Relaxed point defects in SiAlTe (R-3m)

Each is one defect in a periodic cell, named by the atoms that it adds and removes. Nearby atoms may have rearranged, and its site needn't be the most stable one. Unless it was free, the lattice is the bulk crystal's, which may come from another functional.

Si in place of one Al atom (Al15Si17Te16, charge -3), loosely relaxed in r2SCAN+rVV10:
48
Lattice="1.9967 -10.3754 0 -9.9837 -3.4585 0 0 -4.6113 -11.783" pbc="T T T"
Te -8.003 -9.215 -10.054
Te -7.984 -16.103 -9.967
Te -3.989 -16.106 -10.044
Te -5.997 -12.639 -10.023
Te -0.029 -9.218 -10.02
Te -2.026 -5.748 -9.991
Te -2.026 -12.654 -9.933
Te -4.051 -9.156 -9.883
Al -7.993 -13.774 -8.693
Al -4.023 -13.834 -8.681
Al -0.027 -13.806 -8.693
Al -6.042 -10.361 -8.664
Al -7.963 -6.916 -8.725
Al -0.004 -6.914 -8.728
Al -2.011 -10.32 -8.628
Al -4.024 -6.844 -8.613
Si -8.007 -13.777 -6.26
Si -3.998 -13.834 -6.269
Si -7.952 -6.902 -6.305
Si -0.006 -6.879 -6.316
Si -2.026 -3.417 -6.304
Si -6.017 -10.35 -6.239
Si -2.012 -10.29 -6.189
Si -3.992 -6.868 -6.2
Si 0.009 -4.566 -5.653
Si -6.008 -14.978 -5.583
Si -4.007 -11.53 -5.552
Si -8.014 -11.477 -5.473
Si -0.012 -11.491 -5.528
Si -5.986 -8.053 -5.47
Si -3.984 -4.571 -5.48
Si -1.978 -7.955 -5.415
Si -0.79 -5.048 -3.521
Al -8.004 -4.836 -3.172
Al -3.978 -11.603 -3.121
Al 0.047 -11.539 -3.091
Al -3.33 -4.656 -3.099
Al -7.96 -11.437 -3.017
Al -5.963 -8.139 -3.008
Al -1.623 -7.492 -2.972
Te -0.06 -2.743 -2.112
Te -3.816 -9.265 -2.002
Te -5.875 -5.735 -2.004
Te -5.992 -12.848 -1.912
Te -3.938 -2.344 -1.868
Te 0.08 -9.232 -1.776
Te -7.882 -9.251 -1.677
Te -2.428 -5.983 -0.966

Si in place of one Al atom (Al15Si17Te16, charge -5), loosely relaxed in r2SCAN+rVV10:
48
Lattice="1.9967 -10.3754 0 -9.9837 -3.4585 0 0 -4.6113 -11.783" pbc="T T T"
Te -1.994 -12.631 -10.163
Te -3.964 -16.073 -10.053
Te -7.97 -16.138 -10.046
Te -6.002 -12.664 -9.96
Te -4.008 -9.177 -10.019
Te 0.022 -9.22 -9.991
Te -7.916 -9.21 -9.888
Te -2.038 -5.769 -9.89
Al -3.923 -13.754 -8.709
Al -0.032 -13.761 -8.724
Al -1.996 -10.392 -8.715
Al -7.949 -6.857 -8.693
Al -8.008 -13.868 -8.643
Al -5.914 -10.374 -8.611
Al -4.059 -6.9 -8.642
Al 0.021 -6.912 -8.648
Si -4.004 -13.817 -6.283
Si -1.981 -10.38 -6.299
Si -8.004 -6.869 -6.299
Si -2.037 -3.407 -6.326
Si -7.991 -13.867 -6.22
Si -5.98 -10.384 -6.195
Si -4.042 -6.906 -6.222
Si 0.001 -6.919 -6.233
Si -0.015 -4.562 -5.717
Si -3.943 -11.542 -5.553
Si -2.008 -8.077 -5.555
Si -7.985 -11.553 -5.482
Si -6.04 -8.059 -5.49
Si -3.998 -4.583 -5.518
Si -5.998 -15.002 -5.435
Si 0.008 -11.546 -5.449
Si 0.056 -3.622 -3.551
Al -3.946 -11.629 -3.124
Al -1.966 -8.049 -3.108
Al -8.409 -5.138 -3.058
Al -3.992 -4.707 -3.064
Al -1.536 -1.743 -3.083
Al -7.977 -11.539 -3.023
Al -6.133 -8.13 -3.044
Te -5.937 -12.822 -1.951
Te -0.018 -9.373 -1.99
Te -4.005 -9.284 -1.929
Te -1.987 -5.802 -1.867
Te -3.908 -2.372 -1.853
Te -8.125 -9.236 -1.846
Te -6.064 -5.812 -1.833
Te 0.007 -1.892 -0.897

Si in place of one Al atom (Al15Si17Te16, charge -4, atomic moments summing to 0.3 μB), loosely relaxed in r2SCAN+rVV10:
48
Lattice="1.9967 -10.3754 0 -9.9837 -3.4585 0 0 -4.6113 -11.783" pbc="T T T"
Te -3.974 -16.089 -10.057
Te -2.016 -12.626 -10.097
Te -7.981 -16.136 -10.04
Te -5.999 -12.66 -9.953
Te -3.999 -9.193 -9.985
Te 0.025 -9.223 -10.001
Te -7.928 -9.207 -9.907
Te -2.04 -5.761 -9.921
Al -7.996 -13.863 -8.652
Al -3.956 -13.8 -8.694
Al -0.04 -13.777 -8.725
Al -1.973 -10.366 -8.694
Al -7.955 -6.858 -8.703
Al -4.048 -6.894 -8.653
Al 0.011 -6.913 -8.67
Al -5.943 -10.364 -8.615
Si -4.007 -13.835 -6.263
Si -1.968 -10.38 -6.275
Si -7.997 -6.889 -6.3
Si 0.002 -6.934 -6.253
Si -2.024 -3.435 -6.32
Si -7.988 -13.866 -6.232
Si -5.977 -10.384 -6.201
Si -4.035 -6.911 -6.235
Si -0.007 -4.594 -5.66
Si -2.009 -8.076 -5.551
Si -7.985 -11.554 -5.495
Si 0.015 -11.556 -5.456
Si -3.945 -11.542 -5.544
Si -6.025 -8.062 -5.488
Si -3.999 -4.598 -5.514
Si -6.004 -15.008 -5.446
Si 0.038 -3.607 -3.526
Al 0.39 -12.111 -3.064
Al -3.948 -11.598 -3.117
Al -1.967 -8.039 -3.108
Al -3.995 -4.7 -3.064
Al -7.991 -11.525 -3.041
Al -6.101 -8.128 -3.045
Al -8.353 -5.148 -3.047
Te -5.943 -12.799 -1.979
Te -0.019 -9.367 -1.999
Te -3.992 -9.266 -1.9
Te -8.14 -9.199 -1.898
Te -1.94 -5.758 -1.915
Te -6.041 -5.818 -1.816
Te -3.936 -2.373 -1.838
Te 0.008 -1.905 -0.936

Te in place of one Al atom (Al15Si16Te17, charge +1), relaxed in r2SCAN+rVV10:
48
Lattice="1.9967 -10.3754 0 -9.9837 -3.4585 0 0 -4.6113 -11.783" pbc="T T T"
Te -7.969 -16.111 -10.034
Te -3.981 -16.121 -10.001
Te -5.989 -12.672 -10.005
Te -2.014 -12.626 -10.022
Te -7.978 -9.222 -9.99
Te -4.007 -9.201 -9.975
Te -0.005 -9.208 -9.988
Te -1.997 -5.763 -10.012
Al 0.005 -13.804 -8.811
Al -7.978 -13.819 -8.712
Al -3.99 -13.818 -8.71
Al -5.979 -10.388 -8.685
Al -1.999 -10.338 -8.679
Al -7.981 -6.905 -8.742
Al -3.993 -6.899 -8.694
Al 0.006 -6.906 -8.718
Si -7.991 -13.825 -6.277
Si -3.986 -13.824 -6.265
Si -5.982 -10.384 -6.253
Si 0.014 -6.979 -6.269
Si -7.914 -6.898 -6.285
Si -3.996 -6.916 -6.261
Si -2.059 -3.415 -6.343
Si -2.012 -10.358 -6.239
Si 0.043 -4.627 -5.894
Si -5.992 -14.974 -5.555
Si -7.958 -11.543 -5.494
Si -3.99 -11.534 -5.499
Si 0.001 -11.497 -5.512
Si -5.962 -8.092 -5.497
Si -2.01 -8.051 -5.497
Si -4 -4.63 -5.501
Te -1.008 -4.134 -3.529
Al -4.009 -11.562 -3.059
Al -0.052 -11.471 -3.053
Al -6.087 -8.133 -3.055
Al -2.022 -8.107 -3.05
Al -7.946 -4.614 -3.123
Al -8.007 -11.454 -3.049
Al -4.034 -4.643 -3.017
Te -8.101 -9.183 -1.869
Te -6.021 -12.72 -1.79
Te -4.028 -9.25 -1.789
Te -0.01 -9.202 -1.76
Te -6.031 -5.804 -1.779
Te -3.999 -2.321 -1.742
Te 0.021 -2.219 -1.736
Te -2.09 -5.893 -1.563

Te in place of one Al atom (Al15Si16Te17, charge -1), relaxed in r2SCAN+rVV10:
48
Lattice="1.9967 -10.3754 0 -9.9837 -3.4585 0 0 -4.6113 -11.783" pbc="T T T"
Te -2.103 -12.642 -10.087
Te -7.997 -16.116 -10.038
Te -4.035 -16.125 -9.986
Te -6.028 -12.656 -9.999
Te -7.998 -9.204 -9.968
Te -4.027 -9.2 -9.968
Te -0.036 -9.231 -10.028
Te -2.05 -5.764 -10.015
Al -0.081 -13.773 -8.854
Al -8.02 -13.819 -8.702
Al -4.033 -13.818 -8.695
Al -6.005 -10.375 -8.67
Al -2.014 -10.378 -8.699
Al -8.035 -6.9 -8.682
Al -4.038 -6.895 -8.679
Al -0.034 -6.925 -8.739
Si -2.103 -3.398 -6.458
Si -8.02 -13.81 -6.262
Si -4.026 -13.842 -6.256
Si -2.006 -10.386 -6.259
Si -0.029 -6.965 -6.316
Si -4.045 -6.912 -6.254
Si -6.011 -10.375 -6.246
Si -8.019 -6.915 -6.248
Si -0.119 -4.614 -5.869
Si -3.991 -4.593 -5.566
Si -6.04 -14.982 -5.512
Si -8.004 -11.509 -5.478
Si -4 -11.538 -5.531
Si -0.002 -11.547 -5.516
Si -6.03 -8.083 -5.478
Si -2.035 -8.067 -5.549
Te -0.674 -4.28 -3.36
Al -3.947 -11.554 -3.1
Al -2.002 -8.121 -3.114
Al -7.986 -4.591 -3.068
Al -3.777 -4.598 -3.123
Al 0.117 -11.625 -3.047
Al -7.973 -11.393 -3.013
Al -6.085 -8.123 -3.02
Te 0.007 -9.232 -1.882
Te -5.925 -5.731 -1.936
Te -5.942 -12.65 -1.834
Te -3.983 -9.264 -1.84
Te -3.94 -2.326 -1.783
Te -7.913 -9.239 -1.607
Te -2.154 -6.03 -1.574
Te 0.124 -1.943 -1.476

Te in place of one Al atom (Al15Si16Te17, charge -3), relaxed in r2SCAN+rVV10:
48
Lattice="1.9967 -10.3754 0 -9.9837 -3.4585 0 0 -4.6113 -11.783" pbc="T T T"
Te -0.03 -9.286 -10.122
Te -7.994 -9.217 -10.055
Te -7.999 -16.128 -9.979
Te -4.012 -16.133 -10.045
Te -6.002 -12.661 -9.987
Te -2.075 -12.699 -10.005
Te -2.055 -5.76 -10.018
Te -4.042 -9.179 -9.884
Al -0.017 -6.986 -8.833
Al -4.03 -13.868 -8.665
Al -8.026 -13.792 -8.703
Al -0.068 -13.812 -8.747
Al -6.047 -10.364 -8.662
Al -1.989 -10.382 -8.687
Al -7.985 -6.928 -8.715
Al -4.037 -6.862 -8.632
Si -0.026 -6.966 -6.432
Si -2.086 -3.399 -6.361
Si -8.027 -13.774 -6.266
Si -1.997 -10.354 -6.251
Si -7.981 -6.902 -6.295
Si -4.023 -13.865 -6.243
Si -6.025 -10.35 -6.246
Si -4.014 -6.885 -6.216
Si -0.054 -4.63 -5.929
Si -4.003 -11.539 -5.6
Si -6.056 -14.984 -5.533
Si -8.027 -11.467 -5.485
Si 0.004 -11.511 -5.49
Si -6.012 -8.055 -5.465
Si -1.997 -8.03 -5.5
Si -3.988 -4.588 -5.468
Te -0.79 -5.064 -3.567
Al -3.96 -11.535 -3.181
Al -1.863 -7.621 -3.057
Al -8.107 -4.666 -3.087
Al 0.109 -11.468 -3.022
Al -7.985 -11.323 -3.013
Al -6.027 -8.08 -3.002
Al -3.597 -4.669 -3.038
Te -3.868 -9.225 -2.021
Te -5.971 -5.666 -1.987
Te -5.96 -12.664 -1.943
Te -3.942 -2.286 -1.885
Te -0.002 -9.091 -1.842
Te -7.844 -9.19 -1.575
Te 0.002 -2.138 -1.611
Te -2.543 -6.014 -1.034

Te in place of one Al atom (Al15Si16Te17, charge -2, atomic moments summing to 0.5 μB), loosely relaxed in r2SCAN+rVV10:
48
Lattice="1.9967 -10.3754 0 -9.9837 -3.4585 0 0 -4.6113 -11.783" pbc="T T T"
Te -4.005 -16.102 -10.07
Te -0.028 -9.26 -10.109
Te -7.99 -9.206 -10.056
Te -8.003 -16.112 -10.003
Te -2.061 -12.667 -9.966
Te -5.979 -12.649 -9.966
Te -2.046 -5.733 -10.032
Te -4.043 -9.157 -9.887
Al -0.021 -6.96 -8.843
Al -7.973 -6.901 -8.753
Al -4.006 -13.864 -8.653
Al -8.02 -13.787 -8.721
Al -0.047 -13.798 -8.748
Al -6.041 -10.347 -8.669
Al -1.992 -10.341 -8.673
Al -4.03 -6.841 -8.661
Si -0.023 -6.961 -6.437
Si -8.016 -13.792 -6.287
Si -6.016 -10.359 -6.255
Si -7.959 -6.882 -6.331
Si -2.037 -3.414 -6.349
Si -3.986 -13.867 -6.217
Si -1.989 -10.347 -6.232
Si -4.008 -6.883 -6.24
Si 0.005 -4.631 -5.886
Si -3.995 -11.539 -5.575
Si -6.039 -14.973 -5.532
Si -8.022 -11.487 -5.525
Si 0.015 -11.516 -5.492
Si -6.005 -8.056 -5.504
Si -2 -8.019 -5.494
Si -3.943 -4.607 -5.449
Te -0.663 -5.082 -3.503
Al -3.979 -11.545 -3.155
Al -8.005 -11.428 -3.063
Al -6.029 -8.053 -3.053
Al -8.123 -4.657 -3.09
Al 0.086 -11.494 -3.026
Al -1.903 -7.697 -3.016
Al -3.686 -4.657 -2.972
Te -3.945 -9.251 -1.96
Te -5.974 -12.675 -1.906
Te -6.027 -5.688 -1.935
Te -0.02 -9.135 -1.827
Te -3.961 -2.273 -1.841
Te -7.97 -9.187 -1.743
Te -0.008 -2.143 -1.614
Te -2.56 -6.032 -1.063

Te in place of one Si atom (Al16Si15Te17, charge -2), loosely relaxed in r2SCAN+rVV10:
48
Lattice="1.9967 -10.3754 0 -9.9837 -3.4585 0 0 -4.6113 -11.783" pbc="T T T"
Te -3.937 -16.117 -10.075
Te -2.062 -12.651 -10.134
Te 0.025 -9.282 -10.081
Te -7.951 -16.164 -10.037
Te -5.988 -12.677 -10.011
Te -3.981 -9.211 -9.973
Te -1.936 -5.769 -9.991
Te -7.946 -9.234 -9.909
Al -0.068 -13.774 -8.82
Al -7.968 -13.867 -8.724
Al -3.965 -13.838 -8.703
Al -5.932 -10.407 -8.651
Al -1.96 -10.4 -8.701
Al 0.026 -7.013 -8.701
Al -7.911 -6.872 -8.712
Al -3.955 -6.894 -8.711
Si -0.396 -13.587 -6.459
Si -7.962 -13.941 -6.291
Si -3.998 -13.831 -6.254
Si 0.037 -7.332 -6.315
Si -3.89 -6.88 -6.286
Si -7.614 -6.73 -6.33
Si -5.924 -10.42 -6.227
Si -1.996 -10.374 -6.244
Te 0.03 -4.612 -6.015
Si -7.892 -11.685 -5.552
Si -5.817 -8.076 -5.566
Si -5.966 -14.977 -5.49
Si -3.914 -11.58 -5.519
Si -0.023 -11.508 -5.495
Si -1.99 -8.092 -5.49
Si -4.015 -4.591 -5.523
Al -0.817 -4.184 -3.315
Al -6.057 -8.034 -3.153
Al 0.039 -11.767 -3.06
Al -3.978 -11.562 -3.08
Al -8.043 -11.501 -3.139
Al -3.664 -4.5 -3.105
Al -2.028 -8.053 -3.035
Al -8.003 -4.632 -3.042
Te -8.266 -9.069 -2.223
Te -0.01 -9.288 -1.879
Te -5.908 -5.723 -1.905
Te -6.023 -12.65 -1.826
Te -4.073 -9.241 -1.842
Te -4.02 -2.296 -1.675
Te 0.077 -2.23 -1.582
Te -2.065 -5.915 -1.53

Te in place of one Si atom (Al16Si15Te17, charge -4), relaxed in r2SCAN+rVV10:
48
Lattice="1.9967 -10.3754 0 -9.9837 -3.4585 0 0 -4.6113 -11.783" pbc="T T T"
Te -3.921 -16.079 -10.248
Te -8.003 -16.12 -10.074
Te -2.012 -12.614 -10.144
Te -5.972 -12.656 -9.952
Te 0.012 -9.195 -9.955
Te -7.982 -9.237 -9.946
Te -3.994 -9.187 -9.922
Te -2.005 -5.747 -9.938
Al -7.927 -6.835 -8.865
Al -7.975 -13.856 -8.682
Al -3.916 -13.864 -8.748
Al -0.055 -13.77 -8.716
Al -1.96 -10.402 -8.669
Al -4.066 -6.831 -8.681
Al -5.98 -10.352 -8.633
Al -0.023 -6.889 -8.525
Si -7.486 -6.576 -6.581
Si -2.028 -3.427 -6.35
Si -7.949 -13.861 -6.257
Si -3.914 -13.773 -6.305
Si -3.929 -6.894 -6.253
Si -5.977 -10.374 -6.215
Si -1.948 -10.344 -6.231
Si 0.041 -6.795 -6.138
Si -5.865 -14.871 -5.61
Si 0.024 -11.564 -5.573
Si -8.01 -11.549 -5.568
Si -3.924 -11.51 -5.589
Si -5.914 -8.016 -5.584
Si -1.891 -8.033 -5.616
Si -3.953 -4.582 -5.568
Te -9.548 -7.329 -4.826
Al -8.306 -5.233 -3.326
Al -4.067 -11.649 -3.171
Al -2.093 -8.141 -3.185
Al -6.314 -8.034 -3.172
Al 0.162 -11.769 -3.126
Al -8.027 -11.6 -3.126
Al -4.069 -4.702 -3.126
Al -0.191 -4.567 -2.441
Te -6.047 -12.896 -2.002
Te -4.16 -9.297 -1.988
Te -0.078 -9.337 -1.918
Te -4.011 -2.37 -1.867
Te -6.1 -5.804 -1.8
Te -8.042 -9.376 -1.623
Te -2.25 -5.96 -1.623
Te -0.071 -2.232 -1.274

Te in place of one Si atom (Al16Si15Te17, charge -3, atomic moments summing to 0.3 μB), relaxed in r2SCAN+rVV10:
48
Lattice="1.9967 -10.3754 0 -9.9837 -3.4585 0 0 -4.6113 -11.783" pbc="T T T"
Te -2.033 -12.61 -10.224
Te -8.011 -16.136 -10.061
Te -3.972 -16.096 -10.133
Te -5.995 -12.652 -9.969
Te -4.024 -9.181 -9.987
Te -8.007 -9.228 -9.923
Te -0.002 -9.177 -9.943
Te -2.022 -5.763 -9.933
Al -3.916 -13.807 -8.772
Al -0.102 -13.766 -8.777
Al -7.977 -6.862 -8.784
Al -7.992 -13.86 -8.699
Al -2.005 -10.407 -8.739
Al -5.983 -10.348 -8.659
Al -4.054 -6.867 -8.679
Al -0.033 -6.88 -8.494
Si -7.674 -6.696 -6.43
Si -2.119 -3.376 -6.413
Si -7.968 -13.876 -6.285
Si -3.934 -13.759 -6.329
Si -1.999 -10.343 -6.306
Si -5.997 -10.386 -6.237
Si -3.974 -6.903 -6.246
Si 0.019 -6.772 -6.099
Si -5.879 -14.876 -5.605
Si -8.029 -11.564 -5.597
Si -3.951 -11.504 -5.587
Si -0.041 -11.526 -5.603
Si -1.93 -8.052 -5.635
Si -3.991 -4.578 -5.574
Si -5.951 -8.057 -5.54
Te 0.219 -3.653 -4.754
Al 0.178 -11.836 -3.165
Al -4.008 -11.656 -3.165
Al -7.989 -11.643 -3.167
Al -2.015 -8.176 -3.207
Al -8.232 -5.117 -3.249
Al -6.114 -8.096 -3.104
Al -4.031 -4.67 -3.13
Al -0.016 -4.537 -2.387
Te -5.997 -12.897 -1.991
Te -0.02 -9.375 -1.95
Te -4.038 -9.323 -1.918
Te -6.04 -5.826 -1.803
Te -3.975 -2.374 -1.835
Te -7.931 -9.415 -1.663
Te -2.13 -5.933 -1.74
Te -0.05 -2.202 -1.24

Te in place of one Si atom (Al32Si31Te33, charge +2), relaxed in r2SCAN+rVV10:
96
Lattice="7.987 -4.6113 -11.783 0 9.2226 -11.783 7.987 4.6113 11.783" pbc="T T T"
Al 7.987 2.298 -20.547
Al 5.965 5.78 -20.546
Al 9.991 5.769 -20.547
Si 8.002 2.032 -18.116
Si 5.735 5.91 -18.113
Si 10.227 5.885 -18.115
Te 7.974 4.616 -17.297
Al 7.993 4.602 -14.59
Te 7.997 -0.015 -13.557
Te 5.941 3.423 -13.568
Te 10.046 3.419 -13.571
Te 3.986 6.918 -13.553
Te 11.994 6.91 -13.556
Te 7.991 6.97 -13.571
Te 7.981 -2.286 -9.979
Te 5.981 1.156 -9.991
Te 9.977 1.158 -9.988
Te 3.992 4.609 -9.992
Te 7.983 4.614 -9.986
Te 11.974 4.616 -9.988
Te 2.012 8.061 -9.989
Te 5.992 8.073 -9.992
Te 9.976 8.078 -9.991
Te 13.959 8.068 -9.98
Al 3.98 0.018 -8.697
Al 7.979 0.03 -8.694
Al 11.976 0.017 -8.692
Al 2.001 3.454 -8.697
Al 5.99 3.461 -8.688
Al 9.977 3.463 -8.686
Al 13.961 3.456 -8.69
Al 4.017 6.904 -8.699
Al 7.985 6.917 -8.688
Al 11.951 6.911 -8.695
Al 5.998 10.375 -8.696
Al 9.961 10.379 -8.696
Si 3.957 0.021 -6.265
Si 7.987 0.01 -6.265
Si 12.004 0.017 -6.261
Si 1.998 3.424 -6.265
Si 13.973 3.427 -6.26
Si 5.992 3.452 -6.259
Si 9.988 3.455 -6.258
Si 4.019 6.9 -6.269
Si 7.992 6.915 -6.259
Si 11.97 6.91 -6.266
Si 6.019 10.388 -6.264
Si 9.946 10.393 -6.263
Si 5.968 -1.081 -5.496
Si 10.003 -1.095 -5.502
Si 4.002 2.309 -5.505
Si 7.992 2.31 -5.516
Si 11.977 2.305 -5.508
Si 2.062 5.714 -5.497
Si 13.935 5.716 -5.502
Si 6.01 5.751 -5.514
Si 9.982 5.755 -5.517
Si 4.068 9.188 -5.496
Si 7.986 9.21 -5.504
Si 11.906 9.203 -5.494
Al 5.951 -1.133 -3.066
Al 10.031 -1.136 -3.072
Al 3.995 2.292 -3.075
Al 7.997 2.294 -3.086
Al 11.995 2.293 -3.08
Al 2.014 5.703 -3.067
Al 13.982 5.708 -3.071
Al 6.005 5.751 -3.083
Al 9.994 5.754 -3.086
Al 4.052 9.231 -3.066
Al 7.996 9.218 -3.074
Al 11.939 9.24 -3.065
Te 2.001 1.146 -1.775
Te 13.986 1.143 -1.778
Te 5.999 1.156 -1.773
Te 9.993 1.155 -1.776
Te 4.018 4.594 -1.771
Te 8.001 4.598 -1.789
Te 11.98 4.595 -1.778
Te 6.013 8.05 -1.77
Te 9.981 8.052 -1.771
Te 7.99 11.517 -1.774
Te 4.005 2.319 1.79
Te 7.978 2.32 1.79
Te 11.951 2.322 1.784
Te 5.986 5.768 1.795
Te 9.968 5.765 1.79
Te 7.981 9.207 1.79
Al 7.977 4.618 3.099
Si 7.982 4.612 5.53
Si 5.995 3.46 6.274
Si 9.973 3.463 6.277
Si 7.986 6.909 6.274
Al 6.008 3.456 8.704
Al 9.971 3.46 8.706
Al 7.993 6.896 8.703

Al in place of one Si atom (Al33Si31Te32, charge -1), relaxed in r2SCAN+rVV10:
96
Lattice="7.987 -4.6113 -11.783 0 9.2226 -11.783 7.987 4.6113 11.783" pbc="T T T"
Al 7.977 2.265 -20.457
Al 5.942 5.794 -20.46
Al 10.016 5.795 -20.457
Si 7.981 2.235 -18.052
Si 5.929 5.798 -18.054
Si 10.041 5.802 -18.052
Al 7.989 4.609 -17.344
Al 7.992 4.602 -14.838
Te 7.991 -0.005 -13.591
Te 3.999 6.911 -13.589
Te 11.983 6.912 -13.591
Te 5.968 3.435 -13.515
Te 10.015 3.438 -13.509
Te 7.994 6.939 -13.516
Te 7.979 -2.309 -9.962
Te 5.987 1.156 -9.97
Te 9.97 1.156 -9.973
Te 3.985 4.624 -9.972
Te 7.98 4.617 -9.965
Te 11.971 4.624 -9.974
Te 1.979 8.082 -9.956
Te 5.977 8.073 -9.973
Te 9.981 8.073 -9.971
Te 13.977 8.081 -9.962
Al 3.986 -0.009 -8.687
Al 7.978 -0.008 -8.674
Al 11.972 -0.007 -8.691
Al 1.978 3.471 -8.687
Al 5.975 3.462 -8.679
Al 9.982 3.461 -8.68
Al 13.979 3.471 -8.691
Al 3.974 6.93 -8.673
Al 7.978 6.931 -8.679
Al 11.984 6.93 -8.674
Al 5.971 10.387 -8.687
Al 9.988 10.388 -8.688
Si 3.997 0.005 -6.255
Si 11.98 0.008 -6.259
Si 2.001 3.458 -6.255
Si 5.987 3.46 -6.25
Si 9.983 3.458 -6.252
Si 13.969 3.453 -6.259
Si 7.984 6.918 -6.25
Si 5.992 10.372 -6.255
Si 9.98 10.369 -6.255
Si 7.986 -0.006 -6.248
Si 3.98 6.924 -6.249
Si 11.985 6.92 -6.248
Si 5.974 -1.152 -5.527
Si 10.005 -1.145 -5.528
Si 3.985 2.3 -5.542
Si 7.986 2.302 -5.525
Si 11.987 2.3 -5.54
Si 1.988 5.746 -5.526
Si 13.98 5.74 -5.528
Si 5.981 5.769 -5.526
Si 9.986 5.766 -5.525
Si 4.004 9.238 -5.526
Si 7.986 9.232 -5.542
Si 11.97 9.235 -5.527
Al 6.017 -1.176 -3.096
Al 9.967 -1.172 -3.097
Al 3.998 2.298 -3.112
Al 7.993 2.299 -3.097
Al 11.986 2.299 -3.11
Al 1.999 5.787 -3.095
Al 5.993 5.759 -3.098
Al 9.989 5.757 -3.098
Al 13.983 5.782 -3.096
Al 3.973 9.205 -3.095
Al 7.993 9.216 -3.112
Al 12.01 9.207 -3.096
Te 2.001 1.147 -1.81
Te 5.991 1.147 -1.815
Te 9.995 1.15 -1.811
Te 13.982 1.146 -1.811
Te 3.995 4.599 -1.815
Te 7.99 4.606 -1.803
Te 11.986 4.599 -1.811
Te 5.998 8.069 -1.814
Te 9.987 8.066 -1.815
Te 7.991 11.521 -1.811
Te 4.009 2.323 1.748
Te 11.951 2.323 1.747
Te 7.98 9.202 1.749
Te 7.979 2.307 1.805
Te 5.977 5.773 1.801
Te 9.98 5.771 1.806
Al 7.977 4.618 3.09
Si 7.989 4.61 5.52
Si 5.993 3.459 6.25
Si 9.986 3.456 6.251
Si 7.987 6.914 6.251
Al 5.99 3.449 8.679
Al 9.993 3.45 8.68
Al 7.992 6.916 8.679
